Relaxed structures: Cu2Hg2In2TeS5

In Cu2Hg2In2TeS5, every In atom was replaced by Sc or Ga. Each began in the structure of Cu2Hg2In2TeS5, and the atoms and the lattice relaxed within its symmetry.

Cu2Hg2In2TeS5 (P1), relaxed in r2SCAN+D3(BJ)+SOC:
12
Lattice="-2.4632 -4.0495 5.2279 2.4623 -4.048 -5.2272 6.7226 2.0251 -0.0085" pbc="T T T"
In 6.153 -4.041 -3.372
S 3.675 -4.032 -3.167
Hg 2.935 -6.077 -1.768
Hg 3.066 -2.01 -1.721
S 7.212 -4.061 -1.126
Te 7.176 -0.002 -1.002
Cu 6.659 -2.257 0.1
Cu -0.067 -7.884 0.156
S 4.373 -6.066 0.472
S 4.421 -2.021 0.52
In 3.59 -4.044 1.747
S 1.137 -4.059 2.028

Cu2Hg2In2TeS5 (P1), relaxed in HISS+SOC:
12
Lattice="-2.4565 -4.0678 5.2141 2.4552 -4.0653 -5.2128 6.7397 2.0343 0.0082" pbc="T T T"
In 6.159 -4.064 -3.355
S 3.711 -4.057 -3.1
Hg 2.946 -6.106 -1.766
Hg 3.069 -2.016 -1.727
S 7.256 -4.074 -1.167
Te 7.209 -0.002 -1.012
Cu -0.065 -7.928 0.147
Cu 6.673 -2.255 0.115
S 4.323 -6.095 0.499
S 4.379 -2.029 0.538
In 3.605 -4.058 1.763
S 1.174 -4.071 2.071

Cu2Hg2Sc2TeS5 (P1), relaxed in PBEsol:
12
Lattice="-2.4537 -4.0882 5.169 2.4529 -4.077 -5.1604 6.601 2.042 -0.0554" pbc="T T T"
Sc 6.084 -4.057 -3.303
S 3.658 -4.114 -3.107
Hg 3.028 -2.032 -1.754
Hg 2.862 -6.135 -1.722
Te 6.993 -0.004 -1.154
S 7.051 -4.112 -1.066
Cu -0.039 -4.271 0.125
Cu -0.07 -8.011 0.175
S 4.285 -6.177 0.495
S 4.343 -1.947 0.538
Sc 3.513 -4.056 1.473
S 1.159 -4.062 2.038

Cu2Hg2Sc2TeS5 (P1), relaxed in r2SCAN+D3(BJ)+SOC:
12
Lattice="-2.4657 -4.0972 5.1835 2.4648 -4.0927 -5.1802 6.6285 2.0482 -0.0565" pbc="T T T"
Sc 6.118 -4.078 -3.332
S 3.688 -4.123 -3.103
Hg 3.022 -2.037 -1.773
Hg 2.863 -6.158 -1.749
S 7.087 -4.12 -1.091
Te 7.033 0.001 -1.148
Cu -0.041 -4.286 0.122
Cu -0.067 -8.026 0.179
S 4.292 -6.19 0.489
S 4.35 -1.967 0.534
Sc 3.532 -4.073 1.494
S 1.17 -4.074 2.048

Cu2Hg2Sc2TeS5 (P1), relaxed in HISS+SOC:
12
Lattice="-2.4506 -4.134 5.1816 2.4507 -4.1336 -5.1813 6.6769 2.0669 -0.014" pbc="T T T"
Sc 6.138 -4.128 -3.327
S 3.709 -4.149 -3.044
Hg 2.917 -6.213 -1.751
Hg 3.026 -2.057 -1.76
S 7.179 -4.148 -1.124
Te 7.095 0 -1.099
Cu -0.043 -4.331 0.114
Cu -0.041 -8.088 0.158
S 4.279 -6.233 0.517
S 4.327 -2.017 0.558
Sc 3.553 -4.12 1.563
S 1.185 -4.121 2.098

Cu2Hg2Ga2TeS5 (P1), relaxed in PBEsol:
12
Lattice="-2.4038 -3.9063 5.134 2.4004 -3.9047 -5.1344 6.5224 1.9555 -0.0247" pbc="T T T"
Ga 5.957 -3.896 -3.31
S 3.672 -3.882 -3.175
Hg 2.907 -5.865 -1.717
Hg 3.041 -1.933 -1.65
S 6.948 -3.916 -1.242
Te 6.912 0 -1.094
Cu 6.418 -5.637 0.115
Cu 6.414 -2.188 0.066
S 4.19 -5.842 0.577
S 4.235 -1.956 0.638
Ga 3.461 -3.902 1.719
S 1.195 -3.921 1.919

Cu2Hg2Ga2TeS5 (P1), relaxed in r2SCAN+D3(BJ)+SOC:
12
Lattice="-2.4154 -3.8896 5.1576 2.4126 -3.8878 -5.1576 6.5309 1.9466 -0.036" pbc="T T T"
Ga 5.974 -3.878 -3.336
S 3.704 -3.862 -3.187
Hg 2.908 -5.838 -1.735
Hg 3.033 -1.926 -1.654
S 6.963 -3.899 -1.284
Te 6.922 -0.001 -1.121
Cu 6.425 -5.606 0.111
Cu 6.421 -2.187 0.061
S 4.182 -5.816 0.58
S 4.229 -1.948 0.643
Ga 3.466 -3.887 1.722
S 1.212 -3.908 1.93

Cu2Hg2Ga2TeS5 (P1), relaxed in HISS+SOC:
12
Lattice="-2.4169 -3.9045 5.1522 2.4158 -3.9028 -5.1515 6.5615 1.9528 -0.0246" pbc="T T T"
Ga 5.995 -3.901 -3.323
S 3.742 -3.886 -3.129
Hg 2.916 -5.86 -1.74
Hg 3.047 -1.933 -1.663
S 7.026 -3.907 -1.319
Te 6.981 -0.003 -1.137
Cu 6.453 -5.64 0.113
Cu 6.452 -2.179 0.081
S 4.15 -5.847 0.588
S 4.207 -1.957 0.647
Ga 3.486 -3.903 1.736
S 1.246 -3.916 1.979

Cu2Hg2Ga2TeS5 (P1), held on the lattice of Cu2Hg2In2TeS5, relaxed in r2SCAN:
12
Lattice="-2.4798 -4.0762 5.2678 2.4787 -4.0744 -5.2669 6.7673 2.0385 -0.0088" pbc="T T T"
Ga 6.171 -4.074 -3.359
S 3.849 -4.054 -3.237
Hg 3.106 -2.025 -1.726
S 7.194 -4.076 -1.258
Te 7.173 0 -1.123
Cu 6.661 -5.899 0.109
Cu 6.665 -2.259 0.089
S 4.339 -6.095 0.647
S 4.38 -2.046 0.69
Ga 3.608 -4.071 1.779
S 1.298 -4.095 1.984
Hg 0.507 -2.051 3.478

Cu2Hg2Ga2TeS5 (P1), held on the lattice of Cu2Hg2In2TeS5, relaxed in PBEsol:
12
Lattice="-2.4527 -4.0513 5.2102 2.4517 -4.0505 -5.2102 6.7108 2.0264 -0.0004" pbc="T T T"
Ga 6.112 -4.049 -3.322
S 3.777 -4.031 -3.204
Hg 2.971 -6.089 -1.751
Hg 3.102 -2.011 -1.697
S 7.136 -4.055 -1.212
Te 7.116 0 -1.091
Cu 6.611 -5.866 0.123
Cu 6.61 -2.246 0.095
S 4.319 -6.058 0.618
S 4.359 -2.034 0.662
Ga 3.573 -4.046 1.758
S 1.257 -4.068 1.964

Cu2Hg2Ga2TeS5 (P1), held on the lattice of Cu2Hg2In2TeS5, relaxed in r2SCAN+D3(BJ)+SOC:
12
Lattice="-2.4631 -4.0495 5.2277 2.4622 -4.0481 -5.2271 6.7227 2.0252 -0.0084" pbc="T T T"
Ga 6.13 -4.046 -3.341
S 3.815 -4.028 -3.204
Hg 3.095 -2.011 -1.706
S 7.156 -4.051 -1.252
Te 7.133 0 -1.113
Cu 6.618 -5.858 0.114
Cu 6.621 -2.249 0.089
S 4.306 -6.057 0.629
S 4.349 -2.032 0.676
Ga 3.581 -4.046 1.763
S 1.28 -4.068 1.978
Hg 0.506 -2.036 3.453

Cu2Hg2Ga2TeS5 (P1), held on the lattice of Cu2Hg2In2TeS5, relaxed in HISS+SOC:
12
Lattice="-2.4505 -4.0725 5.2017 2.447 -4.0676 -5.1996 6.7317 2.0379 0.0131" pbc="T T T"
Ga 6.123 -4.069 -3.302
S 3.842 -4.058 -3.109
Hg 3.111 -2.023 -1.696
S 7.205 -4.061 -1.291
Te 7.173 -0.002 -1.119
Cu 6.602 -5.903 0.085
Cu 6.625 -2.236 0.108
S 4.234 -6.093 0.646
S 4.297 -2.04 0.692
Ga 3.584 -4.065 1.786
S 1.31 -4.082 2.042
Hg 0.533 -2.044 3.436
